Relaxed crystal structures

LaCo2As2 (I4/mmm), relaxed in LDA:
{"group": "I4/mmm", "cell": {"a": 3.953, "c": 10.416}, "sites": [["La", "2a", 0, 0, 0], ["Co", "4d", 0, 0.5, 0.25], ["As", "4e", 0, 0, 0.3609]]}

Co2IrGa2 (P4/mmm), relaxed in LDA:
{"group": "P4/mmm", "cell": {"a": 2.905, "c": 14.058}, "sites": [["Co", "1a", 0, 0, 0], ["Co", "2h", 0.5, 0.5, 0.089], ["Ga", "2g", 0, 0, 0.181], ["Ir", "2h", 0.5, 0.5, 0.2944], ["Ga", "2g", 0, 0, 0.4047], ["Co", "1d", 0.5, 0.5, 0.5]]}
